Relaxed point defects in SrO2Tl2 (P63/mmc)

Each is one defect in a periodic cell, named by the atoms that it adds and removes. Nearby atoms may have rearranged, and its site needn't be the most stable one. Unless it was free, the lattice is the bulk crystal's, which may come from another functional.

Cl in place of one O atom (ClO35Sr18Tl36, charge +1), relaxed in r2SCAN+rVV10:
90
Lattice="10.5997 0 0 5.2999 9.1796 0 0 0 18.7978" pbc="T T T"
Tl 2.106 1.214 1.399
Tl 8.48 1.217 1.386
Tl 5.294 6.731 1.384
Tl 5.292 0.995 1.73
Tl 3.512 4.081 1.729
Tl 7.07 4.079 1.725
Tl 10.596 4.065 1.686
Tl 8.82 7.141 1.686
Tl 12.37 7.14 1.691
Cl 15.883 9.165 2.876
O 3.538 0.003 3.237
O 7.036 0.001 3.233
O 5.289 3.05 3.244
O 1.775 3.057 3.235
O 8.806 3.054 3.224
O 3.521 6.089 3.231
O 7.052 6.094 3.223
O 10.59 6.111 3.233
Sr 7.063 2.03 4.745
Sr 5.292 5.097 4.745
Sr 8.825 5.092 4.735
Sr 12.359 5.092 4.743
Sr 10.591 8.154 4.744
Sr 3.523 2.032 4.751
Sr 10.593 2.143 4.801
Sr 7.156 8.099 4.802
Sr 14.026 8.096 4.8
O 15.889 9.171 6.026
O 5.292 3.052 6.231
O 8.822 3.063 6.237
O 12.358 3.062 6.246
O 7.066 6.103 6.236
O 10.589 6.111 6.224
O 14.116 6.106 6.243
O 8.834 9.167 6.248
O 12.349 9.168 6.245
Tl 1.753 1.01 7.767
Tl 5.296 1.021 7.789
Tl 8.836 1.011 7.767
Tl 3.533 4.073 7.787
Tl 7.055 4.072 7.784
Tl 10.592 4.1 7.806
Tl 5.295 7.144 7.765
Tl 8.848 7.12 7.808
Tl 12.339 7.121 7.813
Tl 3.533 2.042 11.043
Tl 7.08 2.042 11.042
Tl 5.306 5.115 11.042
Tl 10.606 2.047 11.054
Tl 8.842 5.108 11.06
Tl 12.369 5.108 11.06
Tl 7.074 8.165 11.054
Tl 10.605 8.163 11.059
Tl 14.136 8.164 11.052
O 0.009 0.009 12.589
O 3.541 0.009 12.593
O 7.08 0.008 12.594
O 1.775 3.068 12.593
O 5.31 3.069 12.561
O 8.845 3.067 12.594
O 3.544 6.133 12.594
O 7.075 6.133 12.595
O 10.609 6.13 12.602
Sr 1.771 1.025 14.078
Sr 5.307 1.02 14.065
Sr 8.843 1.025 14.08
Sr 3.535 4.09 14.065
Sr 7.078 4.089 14.063
Sr 10.607 4.089 14.087
Sr 8.842 7.145 14.088
Sr 12.372 7.145 14.089
Sr 5.307 7.15 14.08
O 5.309 3.068 15.532
O 0.01 0.009 15.588
O 3.54 0.006 15.584
O 7.082 0.005 15.586
O 1.773 3.068 15.583
O 8.846 3.069 15.584
O 3.543 6.136 15.587
O 7.077 6.132 15.585
O 10.609 6.128 15.593
Tl 10.605 2.049 17.112
Tl 3.558 2.056 17.08
Tl 7.051 2.057 17.075
Tl 5.305 5.079 17.074
Tl 8.839 5.105 17.139
Tl 12.37 5.106 17.138
Tl 7.073 8.164 17.113
Tl 10.605 8.162 17.139
Tl 14.14 8.166 17.115

Cl in place of one O atom (ClO35Sr18Tl36, charge -1), relaxed in r2SCAN+rVV10:
90
Lattice="10.5997 0 0 5.2999 9.1796 0 0 0 18.7978" pbc="T T T"
Tl 8.463 1.225 1.225
Tl 2.139 1.265 1.315
Tl 5.271 6.848 1.27
Tl 6.969 4.074 1.563
Tl 5.311 1.026 1.698
Tl 3.543 4.141 1.679
Tl 10.578 4.127 1.719
Tl 8.785 7.179 1.692
Tl 12.398 7.197 1.672
Cl 10.631 0.158 2.944
O 7.03 0.058 3.24
O 14.106 6.192 3.242
O 3.565 0.095 3.274
O 5.276 3.116 3.253
O 8.881 3.197 3.296
O 12.382 3.183 3.293
O 10.61 6.218 3.273
O 7.102 6.252 3.284
Sr 3.531 2.122 4.722
Sr 7.094 2.125 4.661
Sr 5.318 5.192 4.662
Sr 8.833 5.195 4.712
Sr 12.369 5.187 4.727
Sr 10.601 8.238 4.728
Sr 10.61 2.259 4.826
Sr 7.172 8.2 4.806
Sr 14.045 8.188 4.761
O 10.59 0.073 6.072
O 7.065 0.069 6.233
O 5.313 3.132 6.21
O 14.139 6.188 6.233
O 3.551 0.069 6.281
O 8.817 3.143 6.276
O 12.38 3.149 6.295
O 7.062 6.185 6.263
O 10.6 6.189 6.264
Tl 8.837 1.08 7.746
Tl 5.299 7.213 7.744
Tl 1.763 1.081 7.768
Tl 5.32 1.102 7.755
Tl 3.565 4.15 7.759
Tl 7.053 4.14 7.757
Tl 10.596 4.173 7.817
Tl 8.851 7.186 7.808
Tl 12.362 7.198 7.789
Tl 3.529 1.974 11.035
Tl 7.076 1.972 11.037
Tl 10.598 1.978 11.05
Tl 5.3 5.05 11.041
Tl 8.837 5.044 11.058
Tl 12.367 5.045 11.056
Tl 7.062 8.097 11.053
Tl 10.605 8.095 11.057
Tl 14.131 8.096 11.053
O 5.307 2.988 12.538
O 1.765 2.989 12.561
O 8.843 2.991 12.577
O 3.533 6.058 12.573
O 7.069 6.062 12.579
O 10.61 6.057 12.589
O 5.298 9.112 12.584
O 8.832 9.11 12.565
O 12.373 9.106 12.575
Sr 1.761 0.933 14.088
Sr 5.292 0.925 14.066
Sr 8.831 0.937 14.091
Sr 3.524 3.988 14.063
Sr 7.071 4.004 14.057
Sr 10.602 4 14.099
Sr 5.294 7.06 14.099
Sr 8.835 7.056 14.104
Sr 12.363 7.051 14.124
O 1.757 2.952 15.543
O 5.31 2.963 15.488
O 3.545 5.988 15.525
O 8.817 9.08 15.548
O 12.356 9.105 15.537
O 8.83 2.976 15.557
O 7.069 6.021 15.554
O 10.578 6.014 15.573
O 5.296 9.101 15.581
Tl 3.561 1.982 17.099
Tl 7.035 1.972 17.069
Tl 10.591 1.978 17.134
Tl 5.286 4.993 17.084
Tl 8.825 5.021 17.144
Tl 7.05 8.08 17.14
Tl 12.386 5.042 17.194
Tl 10.618 8.098 17.194
Tl 14.128 8.089 17.185

Cl in place of one O atom (ClO35Sr18Tl36, atomic moments summing to 0.5 μB), loosely relaxed in r2SCAN+rVV10:
90
Lattice="10.5997 0 0 5.2999 9.1796 0 0 0 18.7978" pbc="T T T"
Tl 8.476 1.205 1.326
Tl 5.286 6.748 1.328
Tl 2.115 1.222 1.363
Tl 5.3 0.986 1.714
Tl 7.002 4.042 1.65
Tl 3.522 4.088 1.707
Tl 10.584 4.07 1.704
Tl 8.806 7.135 1.696
Tl 12.387 7.147 1.692
Cl 0.018 0.026 2.919
O 14.106 6.106 3.244
O 12.333 9.173 3.244
O 3.552 0.009 3.266
O 5.27 3.044 3.257
O 8.84 3.081 3.258
O 12.372 3.085 3.27
O 7.078 6.128 3.254
O 10.598 6.127 3.26
Sr 3.521 2.041 4.746
Sr 7.07 2.044 4.714
Sr 5.3 5.108 4.71
Sr 8.824 5.102 4.727
Sr 12.36 5.104 4.744
Sr 10.594 8.16 4.745
Sr 10.598 2.162 4.821
Sr 7.164 8.108 4.816
Sr 14.036 8.109 4.794
O 15.89 9.178 6.06
O 5.296 3.06 6.229
O 10.589 6.116 6.249
O 14.125 6.113 6.245
O 12.353 9.178 6.246
O 8.814 3.069 6.258
O 12.364 3.073 6.275
O 7.061 6.106 6.255
O 8.839 9.176 6.272
Tl 1.753 1.014 7.772
Tl 5.302 1.032 7.779
Tl 8.833 1.013 7.759
Tl 3.543 4.079 7.78
Tl 7.051 4.073 7.776
Tl 10.588 4.104 7.812
Tl 5.293 7.146 7.759
Tl 8.845 7.121 7.809
Tl 12.346 7.129 7.803
Tl 3.534 2.039 11.043
Tl 7.081 2.037 11.044
Tl 5.306 5.113 11.044
Tl 10.606 2.042 11.056
Tl 8.843 5.105 11.061
Tl 12.371 5.106 11.061
Tl 7.072 8.163 11.056
Tl 10.608 8.159 11.061
Tl 14.137 8.161 11.057
O 0.008 0.003 12.59
O 3.539 0.002 12.581
O 7.079 0 12.585
O 1.773 3.06 12.581
O 5.311 3.065 12.551
O 8.847 3.06 12.588
O 3.541 6.129 12.585
O 7.075 6.13 12.588
O 10.612 6.125 12.597
Sr 1.771 1.017 14.083
Sr 5.301 1.013 14.061
Sr 8.839 1.016 14.084
Sr 3.532 4.077 14.061
Sr 7.077 4.081 14.055
Sr 10.607 4.08 14.09
Sr 5.303 7.14 14.084
Sr 8.841 7.139 14.09
Sr 12.37 7.137 14.101
O 5.31 3.058 15.514
O 0.008 0 15.584
O 7.064 0.007 15.559
O 1.769 3.053 15.567
O 8.84 3.061 15.571
O 3.544 6.103 15.558
O 7.078 6.114 15.569
O 10.594 6.109 15.584
O 8.836 9.174 15.566
Tl 3.561 2.05 17.094
Tl 7.047 2.048 17.078
Tl 10.598 2.039 17.123
Tl 5.299 5.073 17.075
Tl 8.834 5.095 17.139
Tl 7.064 8.153 17.123
Tl 14.137 8.158 17.146
Tl 12.378 5.104 17.163
Tl 10.614 8.162 17.162

Cl in place of one O atom (ClO35Sr18Tl36, charge +1), relaxed in HSE06:
90
Lattice="10.5997 0 0 5.2999 9.1796 0 0 0 18.7978" pbc="T T T"
Tl 2.118 1.22 1.403
Tl 8.464 1.226 1.387
Tl 5.295 6.712 1.384
Tl 3.509 4.08 1.748
Tl 7.069 4.077 1.744
Tl 10.598 4.07 1.699
Tl 8.825 7.14 1.7
Tl 12.368 7.139 1.707
Tl 5.292 0.992 1.75
Cl 15.878 9.16 2.867
O 5.286 3.047 3.244
O 1.77 3.056 3.236
O 8.805 3.056 3.224
O 3.516 6.085 3.233
O 7.053 6.09 3.223
O 10.587 6.109 3.232
O 8.837 9.178 3.238
O 12.332 9.176 3.236
Sr 3.522 2.03 4.745
Sr 7.059 2.029 4.739
Sr 5.29 5.094 4.738
Sr 8.823 5.09 4.731
Sr 12.355 5.09 4.738
Sr 10.589 8.15 4.74
Sr 10.591 2.136 4.801
Sr 7.149 8.098 4.801
Sr 14.028 8.096 4.802
O 15.887 9.168 6.009
O 5.288 3.049 6.224
O 8.819 3.06 6.229
O 12.355 3.059 6.239
O 7.063 6.101 6.229
O 10.585 6.107 6.22
O 14.114 6.102 6.236
O 8.829 9.164 6.241
O 12.346 9.165 6.238
Tl 8.84 1.009 7.748
Tl 5.295 7.147 7.747
Tl 1.751 1.009 7.754
Tl 5.295 1.02 7.774
Tl 3.533 4.071 7.774
Tl 7.056 4.071 7.771
Tl 10.592 4.099 7.8
Tl 8.848 7.119 7.801
Tl 12.339 7.12 7.804
Tl 3.534 2.044 11.052
Tl 7.078 2.043 11.053
Tl 10.605 2.047 11.064
Tl 5.305 5.113 11.053
Tl 8.842 5.108 11.066
Tl 12.369 5.108 11.067
Tl 7.073 8.165 11.064
Tl 10.605 8.163 11.067
Tl 14.136 8.165 11.064
O 0.013 0.012 12.596
O 3.546 0.012 12.596
O 7.081 0.011 12.597
O 1.778 3.072 12.596
O 5.313 3.072 12.568
O 8.848 3.072 12.597
O 3.545 6.134 12.597
O 7.08 6.134 12.597
O 10.613 6.132 12.603
Sr 1.776 1.029 14.08
Sr 5.31 1.023 14.07
Sr 8.843 1.029 14.081
Sr 3.538 4.093 14.069
Sr 7.081 4.092 14.068
Sr 10.609 4.092 14.092
Sr 5.31 7.149 14.081
Sr 8.844 7.148 14.092
Sr 12.373 7.148 14.094
O 5.312 3.072 15.542
O 0.013 0.012 15.583
O 3.541 0.011 15.587
O 7.087 0.011 15.59
O 1.777 3.069 15.586
O 8.848 3.069 15.588
O 3.549 6.139 15.59
O 7.077 6.136 15.589
O 10.612 6.131 15.595
Tl 10.605 2.046 17.097
Tl 3.555 2.056 17.08
Tl 7.051 2.058 17.076
Tl 5.305 5.082 17.076
Tl 8.838 5.106 17.132
Tl 12.369 5.107 17.131
Tl 7.07 8.166 17.098
Tl 10.604 8.162 17.131
Tl 14.143 8.168 17.102

Cl in place of one O atom (ClO35Sr18Tl36, atomic moments summing to 0.4 μB), relaxed in HSE06:
90
Lattice="10.5997 0 0 5.2999 9.1796 0 0 0 18.7978" pbc="T T T"
Tl 8.466 1.202 1.314
Tl 5.284 6.741 1.321
Tl 2.132 1.231 1.375
Tl 5.299 0.981 1.736
Tl 6.992 4.034 1.653
Tl 3.519 4.088 1.728
Tl 10.579 4.069 1.726
Tl 8.802 7.131 1.72
Tl 12.388 7.146 1.706
Cl 0.02 0.027 2.924
O 14.096 6.101 3.242
O 12.324 9.166 3.243
O 3.554 0.005 3.267
O 5.269 3.043 3.253
O 8.85 3.088 3.263
O 12.37 3.087 3.27
O 7.089 6.134 3.26
O 10.596 6.126 3.258
Sr 3.52 2.039 4.732
Sr 7.076 2.043 4.696
Sr 5.303 5.113 4.693
Sr 8.825 5.102 4.718
Sr 12.357 5.103 4.735
Sr 10.593 8.156 4.737
Sr 10.597 2.157 4.817
Sr 7.159 8.111 4.811
Sr 14.037 8.109 4.786
O 15.886 9.175 6.052
O 5.297 3.06 6.213
O 10.589 6.116 6.249
O 14.123 6.114 6.235
O 12.354 9.176 6.236
O 8.816 3.066 6.256
O 12.362 3.07 6.271
O 7.06 6.108 6.251
O 8.836 9.174 6.268
Tl 8.835 1.013 7.747
Tl 5.294 7.147 7.745
Tl 1.752 1.013 7.764
Tl 5.306 1.036 7.758
Tl 3.549 4.081 7.759
Tl 7.052 4.075 7.758
Tl 10.591 4.108 7.809
Tl 8.849 7.122 7.806
Tl 12.349 7.131 7.795
Tl 3.533 2.039 11.049
Tl 7.079 2.037 11.048
Tl 5.304 5.111 11.048
Tl 10.604 2.041 11.066
Tl 8.842 5.104 11.068
Tl 12.369 5.106 11.067
Tl 7.071 8.161 11.065
Tl 10.608 8.157 11.067
Tl 14.136 8.16 11.066
O 0.01 0.004 12.599
O 3.543 0.004 12.586
O 7.079 0.001 12.59
O 1.775 3.064 12.587
O 5.312 3.066 12.557
O 8.848 3.064 12.594
O 3.542 6.128 12.589
O 7.078 6.129 12.593
O 10.614 6.127 12.601
Sr 1.773 1.019 14.088
Sr 5.302 1.014 14.072
Sr 8.837 1.018 14.089
Sr 3.533 4.078 14.071
Sr 7.078 4.083 14.067
Sr 10.608 4.082 14.1
Sr 5.304 7.138 14.089
Sr 8.842 7.14 14.101
Sr 12.37 7.137 14.111
O 5.312 3.061 15.525
O 0.009 0.001 15.58
O 7.066 0.013 15.563
O 1.77 3.05 15.571
O 8.841 3.059 15.577
O 3.549 6.102 15.561
O 7.075 6.117 15.575
O 10.595 6.111 15.587
O 8.832 9.178 15.571
Tl 3.556 2.048 17.093
Tl 7.045 2.045 17.074
Tl 10.598 2.035 17.107
Tl 5.296 5.074 17.074
Tl 8.833 5.094 17.131
Tl 7.059 8.156 17.108
Tl 14.137 8.158 17.136
Tl 12.377 5.104 17.156
Tl 10.612 8.162 17.155

Cl in place of one O atom (ClO35Sr18Tl36, charge -1), relaxed in HSE06:
90
Lattice="10.5997 0 0 5.2999 9.1796 0 0 0 18.7978" pbc="T T T"
Tl 8.467 1.119 1.089
Tl 5.315 6.832 1.25
Tl 2.146 1.235 1.319
Tl 6.965 3.976 1.483
Tl 5.324 0.982 1.708
Tl 3.52 4.133 1.701
Tl 8.767 7.144 1.729
Tl 12.397 7.165 1.691
Tl 10.533 4.087 1.752
Cl 10.614 0.177 2.937
O 7.003 0.022 3.225
O 5.278 3.101 3.213
O 14.094 6.166 3.222
O 3.579 0.099 3.258
O 12.39 3.188 3.284
O 8.923 3.251 3.333
O 10.606 6.21 3.265
O 7.138 6.323 3.307
Sr 7.117 2.125 4.609
Sr 5.341 5.196 4.614
Sr 3.54 2.124 4.698
Sr 8.828 5.212 4.724
Sr 12.368 5.185 4.718
Sr 10.597 8.229 4.722
Sr 14.045 8.181 4.749
Sr 10.614 2.262 4.837
Sr 7.162 8.229 4.813
O 10.573 0.077 6.071
O 7.068 0.068 6.208
O 5.325 3.13 6.17
O 14.149 6.18 6.205
O 3.553 0.076 6.279
O 8.814 3.138 6.289
O 12.389 3.146 6.297
O 7.05 6.196 6.269
O 10.604 6.187 6.277
Tl 5.334 1.112 7.723
Tl 8.835 1.076 7.731
Tl 3.582 4.15 7.728
Tl 7.051 4.133 7.733
Tl 5.295 7.201 7.729
Tl 1.768 1.084 7.763
Tl 10.6 4.175 7.823
Tl 8.851 7.192 7.808
Tl 12.372 7.2 7.771
Tl 3.527 1.98 11.047
Tl 7.07 1.98 11.048
Tl 5.294 5.056 11.049
Tl 10.592 1.985 11.066
Tl 8.836 5.052 11.079
Tl 12.363 5.055 11.072
Tl 7.06 8.101 11.068
Tl 10.606 8.098 11.074
Tl 14.125 8.102 11.069
O 1.763 3 12.575
O 5.31 2.997 12.551
O 8.843 3.008 12.597
O 3.528 6.063 12.583
O 7.071 6.072 12.598
O 10.615 6.069 12.61
O 5.298 9.121 12.599
O 8.835 9.116 12.578
O 12.37 9.112 12.589
Sr 1.758 0.939 14.092
Sr 5.288 0.93 14.075
Sr 8.829 0.943 14.098
Sr 3.522 3.984 14.072
Sr 7.069 4.016 14.071
Sr 10.602 4.008 14.118
Sr 5.287 7.065 14.103
Sr 8.835 7.065 14.12
Sr 12.368 7.058 14.146
O 5.315 2.964 15.507
O 3.555 5.962 15.523
O 12.35 9.126 15.546
O 1.751 2.942 15.561
O 8.825 2.981 15.578
O 7.06 6.041 15.576
O 10.573 6.021 15.593
O 5.295 9.108 15.592
O 8.806 9.093 15.568
Tl 7.017 1.977 17.048
Tl 3.556 1.989 17.102
Tl 10.589 1.983 17.11
Tl 5.269 5.006 17.079
Tl 8.827 5.036 17.146
Tl 7.051 8.096 17.115
Tl 12.39 5.052 17.215
Tl 10.624 8.104 17.215
Tl 14.122 8.081 17.189
